Relaxed structures: amorphous Si90Mg10 oxynitride with 20% N

A learned potential made each cell by melting and quenching, and DFT then relaxed it at 0 K.

A cell of the glass, with its volume free (Mg4N12O50Si32), relaxed in r2SCAN+rVV10:
98
Lattice="10.9453 0 0 0 10.9453 0 0 0 10.9453" pbc="T T T"
Si 9.073 3.407 0.145
O 2.659 2.865 0.163
O 7.411 3.543 0.167
N 6.919 6.266 0.217
O 10.201 7.708 0.229
Si 3.439 4.269 0.555
Mg 8.93 6.382 0.635
Si 6.87 9.731 0.554
Si 6.378 4.765 0.679
O 9.594 1.981 0.883
Mg 3.989 8.88 0.866
O 1.195 1.091 1.344
O 5.443 1.663 1.35
O 8.141 9.406 1.474
O 5.581 9.975 1.619
O 9.225 4.326 1.68
Si 10.612 1.254 1.847
O 3.069 7.701 1.905
N 3.594 4.598 2.202
O 6.275 4.569 2.244
Si 5.749 0.558 2.407
N 10.197 10.784 2.675
Si 8.594 10.148 2.849
N 7.408 0.453 3.067
O 10.592 2.479 3.103
Si 9.402 3.763 3.158
O 1.459 9.161 3.209
Si 5.026 4.782 3.319
Si 2.311 7.754 3.266
Si 2.532 4.896 3.504
N 1.391 6.242 3.473
O 4.765 0.716 3.726
O 8.177 3.005 3.849
O 5.58 6.338 3.797
Si 0.547 10.327 3.775
O 1.803 3.462 3.867
O 5.377 3.304 4.048
O 1.303 0.801 4.131
O 10.026 4.857 4.1
O 8.609 9.102 4.089
Si 7.838 1.504 4.333
Si 0.834 2.328 4.354
O 3.355 7.861 4.542
Si 0.161 5.969 4.606
N 3.69 5.112 4.67
Si 5.059 1.951 4.754
Si 4.383 6.628 4.888
O 10.208 7.239 4.932
O 10.893 9.766 5.148
O 9.112 0.925 5.166
Si 9.679 8.703 5.26
O 6.565 1.519 5.39
N 0.15 2.666 5.869
O 0.795 5.339 5.959
O 4.133 2.008 6.065
O 4.959 6.803 6.383
Si 9.9 1.596 6.463
Si 0.831 3.981 6.813
O 9.192 8.802 6.77
O 8.607 2.406 7.066
O 2.287 3.489 7.223
Mg 6.899 1.157 7.262
Si 3.798 3.006 7.329
N 10.442 0.389 7.481
O 4.785 4.268 7.456
Si 4.729 5.907 7.705
Si 9.384 9.971 7.904
N 7.779 10.505 8.072
O 0.014 4.224 8.168
O 8.417 4.762 8.239
O 2.298 10.643 8.168
O 3.261 6.206 8.33
Si 8.129 3.166 8.454
O 3.861 1.924 8.58
O 6.656 2.523 8.635
O 5.088 10.61 8.6
Si 0.695 10.875 8.631
O 5.947 6.351 8.668
O 10.274 6.766 8.729
Si 3.617 0.334 8.901
Si 9.876 5.22 8.851
N 10.66 9.483 9.042
Si 6.607 10.147 9.162
O 9.124 2.633 9.601
O 0.939 1.142 9.74
O 1.609 7.695 9.819
Si 10.931 7.912 9.782
Si 2.948 6.755 9.856
Si 5.926 7.154 10.104
N 6.667 8.749 10.135
N 4.313 7.576 10.378
O 3.25 0.312 10.541
O 9.769 4.847 10.457
O 6.855 0.174 10.557
Mg 6.053 2.171 10.55
O 2.592 5.384 10.696
Si 2.032 1.412 10.923
O 4.99 4.138 10.892

A cell of the glass, with its volume free (Mg4N14O51Si34), relaxed in r2SCAN+rVV10:
103
Lattice="11.2175 0 0 0 11.2175 0 0 0 11.2175" pbc="T T T"
O 1.105 6.124 0.138
Si 7.7 6.325 0.102
Mg 3.439 3.172 0.187
O 3.218 1.112 0.518
Si 1.646 0.481 0.63
Si 1.226 4.588 0.639
O 0.832 1.842 0.943
O 11.042 4.162 1.336
N 2.629 4.395 1.513
O 3.194 7.039 1.476
O 7.089 6.277 1.588
O 9.532 1.999 1.686
Si 11.025 2.627 1.868
O 1.458 10.668 1.864
O 6.927 2.999 2.349
Si 2.977 5.738 2.484
Si 8.4 2.302 2.799
O 4.883 0.985 2.894
O 8.476 8.199 2.869
Si 7.565 6.931 2.981
Si 6.141 1.915 3.314
O 0.516 2.55 3.322
O 3.452 9.949 3.338
O 1.708 6.175 3.426
Si 1.799 10.145 3.382
N 7.58 1.027 3.544
O 4.236 5.367 3.468
O 9.258 3.188 3.841
O 8.342 5.693 3.789
Mg 9.943 8.949 3.841
Si 4.681 10.85 3.83
O 6.212 7.061 3.89
N 0.946 8.834 3.922
O 6.121 10.218 4.175
O 1.371 0.261 4.321
O 10.496 7.067 4.335
Si 0.946 7.226 4.411
Si 0.831 1.731 4.646
Si 5.201 6.04 4.583
O 5.623 2.607 4.736
Si 7.566 10.945 4.67
O 8.934 10.207 4.793
Si 9.339 6.106 4.958
O 4.088 0.247 5.245
Si 9.592 3.312 5.42
O 2.014 2.533 5.623
O 5.934 4.942 5.588
O 4.26 6.941 5.55
N 10.227 4.864 5.715
N 10.833 2.167 5.832
Si 6.455 3.449 5.939
O 1.194 6.54 5.921
Mg 3.912 2.07 6.026
O 7.24 0.513 6.099
O 8.058 3.265 6.059
O 8.547 6.86 6.171
O 6.201 8.774 6.545
Si 4.737 7.979 6.675
O 3.583 9.144 6.662
Si 3.777 10.727 6.717
Si 0.184 5.591 6.795
Si 0.892 2.678 6.905
O 2.607 0.515 7.148
N 5.733 2.574 7.293
Si 6.404 0.894 7.391
O 5.108 11.18 7.48
N 0.802 4.238 7.646
Si 8.976 6.769 7.744
O 10.613 6.627 7.818
N 5.263 7.277 8.135
Si 6.593 8.402 8.113
O 1.253 10.039 8.305
N 1.042 1.907 8.427
O 8.453 5.375 8.403
N 8.249 8.148 8.464
Si 1.84 0.342 8.752
O 7.159 0.638 8.799
O 5.123 4.738 8.867
Si 5.731 3.242 8.993
Si 0.474 3.373 9.157
O 6.087 9.474 9.2
O 7.345 3.245 9.292
O 3.403 0.148 9.387
Si 5.052 6.252 9.449
O 10.1 3.544 9.516
Si 8.598 4.228 9.556
O 10.484 9.072 9.845
Si 0.848 9.604 9.836
Si 6.789 10.721 9.925
Si 8.884 8.728 10.006
N 4.75 2.446 10.078
O 3.608 6.454 10.195
O 1.445 3.756 10.423
O 6.344 6.511 10.396
N 1.071 11.192 10.386
Si 4.323 0.878 10.475
O 8.164 10.117 10.517
N 1.615 8.436 10.72
O 5.654 0.043 10.952
O 8.364 4.85 11.021
N 8.935 7.434 11.054
Mg 10.952 7.485 11.115
Si 2.515 7.158 11.199

A cell of the glass, with its volume free (Mg4N12O50Si32), relaxed in r2SCAN+rVV10:
98
Lattice="10.9872 0 0 0 10.9872 0 0 0 10.9872" pbc="T T T"
Si 1.003 6.465 0.03
O 1.804 7.887 0.015
O 6.008 7.837 0.122
Si 2.335 9.427 0.116
Si 5.525 9.386 0.07
Si 4.398 2.047 0.197
O 4.058 3.581 0.202
O 10.783 3.44 0.251
Si 5.634 6.322 0.494
O 5.957 1.861 0.839
O 8.874 6.854 0.805
Si 3.129 4.748 0.863
O 4.111 6.076 0.92
Si 9.357 3.231 0.956
O 3.784 1.155 1.444
O 9.181 1.675 1.36
Mg 6.761 3.648 1.429
O 0.42 6.139 1.519
N 5.872 10.179 1.543
O 6.664 5.774 1.635
O 2.101 9.925 1.642
Si 5.3 0.755 1.936
Si 8.332 5.848 1.982
N 8.73 4.248 2.09
N 2.46 4.393 2.336
O 10.946 0.155 2.478
Si 9.461 0.77 2.711
Si 1.276 5.507 2.807
O 5.606 3.359 2.908
Si 1.417 10.662 2.912
Si 6.863 10.234 3.004
N 8.419 10.563 3.045
O 1.775 6.939 3.413
O 5.873 0.686 3.45
O 8.448 6.44 3.511
O 2.116 0.935 3.635
Mg 1.819 2.913 3.62
O 9.579 1.96 3.899
O 3.847 8.403 3.942
N 0.479 4.622 3.995
O 6.332 9.207 4.135
O 1.457 9.534 4.146
Si 2.293 8.139 4.288
Si 5.978 3.565 4.402
O 6.483 5.044 4.762
Si 7.964 5.671 4.869
Si 4.916 9.111 4.925
O 7.134 2.48 5.028
Si 8.786 2.602 5.143
Si 10.64 4.919 5.333
O 4.775 3.083 5.406
N 9.039 4.344 5.396
O 4.332 10.551 5.389
Mg 5.657 1.025 5.485
O 2.265 2.644 5.542
Mg 2.5 0.528 5.573
O 2.218 7.701 5.861
O 7.832 6.85 5.958
O 3.056 5.152 6.095
O 5.308 8.094 6.132
Si 3.384 3.562 6.2
O 9.23 1.644 6.393
N 0.273 5.809 6.609
Si 2.001 6.293 6.59
Si 6.616 7.481 6.836
O 5.357 0.912 7.521
N 2.559 0.619 7.669
O 3.754 3.125 7.728
O 7.354 8.611 7.691
O 6.023 6.285 7.764
Si 9.55 1.028 7.866
Si 3.843 1.54 8.122
O 0.019 0.466 8.179
O 1.953 6.424 8.212
O 8.519 10.806 8.193
O 7.294 4.03 8.338
Si 0.422 5.79 8.389
O 0.349 4.196 8.698
O 9.391 2.33 8.82
Si 1.452 0.649 8.936
Si 6.844 5.488 8.884
Si 7.819 9.528 8.918
Si 5.877 0.627 9.105
O 8.201 6.271 9.246
Si 7.982 2.917 9.288
O 7.031 1.667 9.363
N 4.413 1.28 9.714
N 6.365 10.098 9.691
O 1.545 2.121 9.792
N 10.747 6.603 9.781
O 8.825 8.704 9.894
Si 0.945 3.62 10.111
O 1.606 10.446 10.058
O 5.938 5.34 10.211
Si 9.167 7.131 10.215
N 1.907 4.994 10.646
O 8.154 3.508 10.773
O 3.93 9.429 10.783

A cell of the glass, with its volume free (Mg4N12O50Si32), relaxed in r2SCAN+rVV10:
98
Lattice="10.8282 0 0 0 10.8282 0 0 0 10.8282" pbc="T T T"
Si 5.652 8.189 0.005
O 8.524 8.942 0.235
O 3.529 4.038 0.499
Si 2.975 7.748 0.489
Si 1.834 3.948 0.573
Si 0.444 6.367 0.614
O 2.832 9.346 0.662
O 1.152 2.594 1.058
O 1.228 5.174 1.428
O 10.49 7.508 1.432
N 9.652 0.953 1.512
O 9.085 4.228 1.598
O 5.744 5.082 1.563
Si 8.977 8.108 1.593
O 5.623 8.478 1.609
Si 4.525 4.056 1.863
O 3.337 6.945 1.857
O 7.024 10.679 1.932
Si 0.382 1.518 2.014
O 1.506 0.381 2.058
O 4.972 2.545 2.136
N 8.054 6.76 2.135
Si 2.706 10.153 2.058
Si 8.575 0 2.499
N 4.279 10.735 2.468
Si 5.758 9.787 2.598
Si 6.619 5.966 2.698
O 9.138 9.305 2.683
Si 8.914 5.329 2.801
O 2.057 9.008 3.029
N 3.608 4.645 3.203
Si 4.601 1.41 3.26
Si 3.847 6.377 3.282
O 0.045 2.236 3.401
O 10.272 5.551 3.525
O 5.425 6.674 3.528
O 7.514 4.893 3.577
O 8.368 0.549 4.021
N 3.13 1.852 4.024
N 6.055 9.607 4.246
O 5.872 1.393 4.318
Si 3.058 3.55 4.411
O 3.046 7.129 4.474
Si 2.198 8.555 4.547
Si 6.917 0.15 4.697
O 1.483 3.932 4.848
Si 0.401 2.657 4.885
Mg 0.411 6.149 4.975
O 2.831 9.944 5.239
O 0.913 8.027 5.34
Si 2.673 0.824 5.452
O 1.109 1.356 5.585
O 9.92 3.259 5.604
O 3.932 3.66 5.725
O 5.761 5.345 5.975
O 9.453 5.98 6.033
Mg 4.778 9.707 6.084
O 7.274 10.711 6.297
O 7.138 7.483 6.385
O 9.336 8.712 6.605
N 3.769 1.042 6.678
Si 9.411 4.367 6.665
Si 5.716 6.771 6.815
Si 8.635 7.214 6.849
O 4.627 7.909 6.792
Si 4.017 2.663 7.038
O 7.88 4.047 7.053
Si 8.534 10.114 7.144
Si 6.272 4.382 7.237
Mg 0.591 8.62 7.167
O 9.637 0.43 7.345
N 5.341 3.186 7.918
O 2.755 3.55 7.89
N 10.643 4.509 7.857
O 1.183 10.225 7.876
O 0.723 2.027 8.195
O 0.485 7.081 8.2
Si 0.174 0.517 8.292
N 5.971 5.792 8.325
Si 1.161 3.532 8.373
N 8.675 6.563 8.421
O 7.993 9.534 8.539
Si 10.302 6.012 8.744
Mg 4.271 4.398 9.188
Si 7.3 6.088 9.35
O 10.491 0.42 9.846
O 1.523 4.115 9.845
O 7.694 4.707 10.122
Si 7.64 9.897 10.068
O 6.044 9.601 10.161
O 7.921 0.647 10.278
O 9.474 2.821 10.296
O 4.252 7.537 10.334
N 10.195 5.581 10.395
O 6.792 7.127 10.465
Si 9.371 1.245 10.671
O 1.665 7.107 10.662
Si 9.105 4.312 10.826
